Relaxed point defects in ZrTaN3 (Pnma)

Each is one defect in a periodic cell, named by the atoms that it adds and removes. Nearby atoms may have rearranged, and its site needn't be the most stable one. Unless it was free, the lattice is the bulk crystal's, which may come from another functional.

Nb in place of one Zr atom (N144NbTa48Zr47, charge +1), relaxed in r2SCAN:
240
Lattice="-11.4713 -9.2843 0 11.4713 -9.2843 0 0 -9.2843 12.0896" pbc="T T T"
Ta -1.467 -16.256 0.601
Ta -7.198 -13.154 0.603
Ta -1.462 -13.159 0.61
Ta 4.273 -13.151 0.603
Ta -7.198 -10.06 0.6
Ta -1.464 -10.059 0.608
Ta 4.272 -10.058 0.603
Ta 10.005 -10.049 0.601
Ta -7.198 -6.961 0.6
Ta -1.464 -6.961 0.608
Ta 4.272 -6.963 0.603
Ta -1.462 -3.863 0.61
N -4.994 -13.157 0.748
N 6.478 -13.148 0.748
N -4.993 -10.06 0.749
N 6.475 -10.058 0.747
N -4.993 -6.961 0.749
N 6.475 -6.964 0.747
N 0.735 -16.293 0.788
N 0.739 -13.16 0.754
N 0.74 -10.059 0.75
N -10.736 -10.012 0.788
N 0.74 -6.962 0.75
N 0.739 -3.861 0.754
N -2.675 -14.71 1.227
N 3.042 -14.705 1.217
N -8.429 -11.601 1.217
N -2.682 -11.61 1.218
N 3.05 -11.608 1.214
N 8.797 -11.595 1.227
N -8.444 -8.511 1.214
N -2.683 -8.511 1.216
N 3.052 -8.511 1.213
N 8.784 -8.511 1.216
N -2.682 -5.412 1.218
N 3.05 -5.413 1.214
Nb 0.886 -17.795 2.441
Zr -4.824 -14.702 2.446
Zr 0.904 -14.711 2.444
Zr 6.646 -14.699 2.446
Zr -10.567 -11.595 2.444
Zr -4.825 -11.607 2.446
Zr 0.909 -11.609 2.448
Zr 6.647 -11.604 2.446
Zr -4.83 -8.511 2.447
Zr 0.908 -8.51 2.447
Zr 6.645 -8.511 2.445
Zr 0.909 -5.412 2.448
N -0.795 -19.314 2.605
N -0.795 -16.276 2.605
N 4.915 -16.249 2.589
N -0.813 -13.16 2.6
N 4.92 -13.156 2.596
N -6.551 -13.149 2.596
N -6.557 -10.057 2.589
N -0.815 -10.06 2.599
N 4.921 -10.059 2.596
N -0.815 -6.961 2.599
N 4.921 -6.962 2.596
N -0.813 -3.862 2.6
N 2.02 -19.282 3.414
N 2.02 -16.308 3.414
N -3.68 -16.249 3.446
N -3.682 -13.155 3.444
N 2.049 -13.165 3.441
N 7.789 -13.151 3.444
N -9.422 -13.141 3.441
N -3.686 -10.058 3.443
N 2.052 -10.06 3.442
N 7.791 -10.057 3.446
N -3.686 -6.964 3.443
N 2.052 -6.961 3.442
Zr -1.959 -17.795 3.613
Zr 3.756 -17.795 3.578
Zr -7.692 -14.7 3.597
Zr -1.954 -14.703 3.606
Zr 3.776 -14.699 3.583
Zr -7.695 -11.606 3.584
Zr -1.957 -11.607 3.599
Zr 3.779 -11.605 3.597
Zr 9.517 -11.603 3.606
Zr -1.959 -8.511 3.597
Zr 3.779 -8.51 3.597
Zr -1.958 -5.414 3.598
N 0.185 -20.88 4.807
N 0.182 -17.795 4.779
N -5.555 -14.7 4.821
N 0.185 -14.71 4.807
N 5.913 -14.699 4.816
N -5.558 -11.606 4.817
N 0.183 -11.609 4.82
N 5.916 -11.605 4.821
N -5.563 -8.511 4.817
N 0.182 -8.51 4.82
N 5.916 -8.511 4.822
N 0.183 -5.412 4.819
N 3.586 -19.351 5.27
N -2.132 -19.34 5.304
N -7.864 -16.248 5.295
N -2.132 -16.249 5.304
N 3.586 -16.24 5.269
N -7.866 -13.156 5.291
N -2.128 -13.159 5.294
N 3.605 -13.151 5.291
N 9.343 -13.146 5.294
N -2.129 -10.06 5.294
N 3.607 -10.058 5.295
N -2.129 -6.961 5.294
Ta 1.399 -19.342 5.438
Ta -4.333 -16.247 5.439
Ta 1.399 -16.247 5.438
Ta 7.136 -16.248 5.433
Ta -10.062 -13.152 5.434
Ta -4.331 -13.153 5.436
Ta 1.409 -13.153 5.434
Ta 7.14 -13.153 5.436
Ta -4.334 -10.057 5.433
Ta 1.406 -10.058 5.434
Ta 7.138 -10.058 5.439
Ta 1.406 -6.963 5.433
Ta -7.141 -17.795 6.648
Ta 4.325 -17.795 6.634
Ta -7.14 -14.702 6.648
Ta 4.327 -14.696 6.642
Ta 10.068 -14.701 6.648
Ta -7.144 -11.61 6.643
Ta -1.403 -11.605 6.648
Ta 4.331 -11.604 6.648
Ta -1.406 -8.511 6.645
Ta -1.407 -20.891 6.656
Ta -1.417 -17.795 6.66
Ta -1.407 -14.699 6.656
N 2.127 -20.889 6.787
N -3.612 -17.795 6.796
N 2.122 -17.795 6.782
N -9.341 -14.698 6.787
N -3.609 -14.698 6.794
N 2.127 -14.702 6.787
N 7.864 -14.701 6.788
N -3.607 -11.604 6.788
N 2.131 -11.608 6.787
N 7.863 -11.608 6.794
N -3.609 -8.51 6.786
N 2.131 -8.511 6.788
N 5.543 -19.341 7.248
N 5.543 -16.249 7.248
N -0.179 -22.434 7.26
N -5.916 -19.343 7.266
N -0.176 -19.338 7.251
N -0.176 -16.252 7.25
N -5.916 -16.247 7.266
N -5.919 -13.151 7.262
N -0.179 -13.156 7.26
N 5.552 -13.155 7.262
N -0.18 -10.059 7.261
N -0.18 -6.962 7.261
Zr 1.958 -22.436 8.484
Zr -3.778 -19.344 8.491
Zr 1.958 -19.342 8.486
Zr -9.513 -16.246 8.482
Zr -3.778 -16.246 8.491
Zr 1.958 -16.247 8.486
Zr 7.698 -16.249 8.483
Zr -3.774 -13.15 8.486
Zr 1.958 -13.154 8.484
Zr 7.697 -13.156 8.486
Zr -3.773 -10.057 8.483
Zr 1.959 -10.06 8.482
N -2.048 -20.889 8.644
N 3.684 -20.891 8.638
N -7.786 -17.795 8.644
N -2.05 -17.795 8.644
N 3.682 -17.795 8.633
N -7.786 -14.701 8.642
N -2.048 -14.702 8.644
N 3.684 -14.699 8.638
N 9.422 -14.7 8.641
N -2.049 -11.606 8.642
N 3.685 -11.605 8.642
N -2.049 -8.511 8.637
N 0.818 -23.982 9.487
N -4.918 -20.895 9.491
N 0.815 -20.889 9.488
N -4.921 -17.795 9.494
N 0.815 -17.795 9.486
N 6.553 -17.795 9.481
N -4.918 -14.696 9.491
N 0.815 -14.701 9.488
N 6.553 -14.705 9.485
N -4.918 -11.601 9.485
N 0.818 -11.608 9.487
N 0.82 -8.511 9.483
Zr -0.906 -22.438 9.642
Zr -6.642 -19.343 9.637
Zr -0.906 -19.342 9.645
Zr 4.827 -19.341 9.634
Zr -6.642 -16.246 9.637
Zr -0.906 -16.248 9.645
Zr 4.827 -16.248 9.635
Zr 10.569 -16.249 9.637
Zr -6.642 -13.151 9.635
Zr -0.906 -13.152 9.642
Zr 4.829 -13.154 9.636
Zr -0.902 -10.057 9.638
N -3.044 -22.443 10.874
N 2.679 -22.442 10.871
N -8.791 -19.343 10.875
N -3.048 -19.344 10.871
N 2.684 -19.344 10.869
N 8.426 -19.341 10.873
N -8.791 -16.246 10.875
N -3.048 -16.246 10.871
N 2.684 -16.246 10.869
N 8.426 -16.249 10.873
N -3.045 -13.147 10.874
N 2.679 -13.148 10.871
N -0.724 -24 11.345
N -6.477 -20.888 11.338
N -0.737 -20.893 11.339
N 4.994 -20.893 11.333
N -6.481 -17.795 11.342
N -0.737 -17.795 11.338
N 4.996 -17.795 11.331
N 10.736 -17.795 11.326
N -6.477 -14.702 11.338
N -0.737 -14.696 11.339
N 4.994 -14.697 11.333
N -0.724 -11.59 11.345
Ta 1.479 -23.977 11.48
Ta -4.267 -20.891 11.482
Ta 1.462 -20.885 11.483
Ta 7.2 -20.888 11.477
Ta -9.997 -17.795 11.473
Ta -4.268 -17.795 11.484
Ta 1.467 -17.795 11.48
Ta 7.199 -17.795 11.477
Ta -4.268 -14.699 11.482
Ta 1.462 -14.705 11.484
Ta 7.2 -14.702 11.477
Ta 1.479 -11.613 11.48
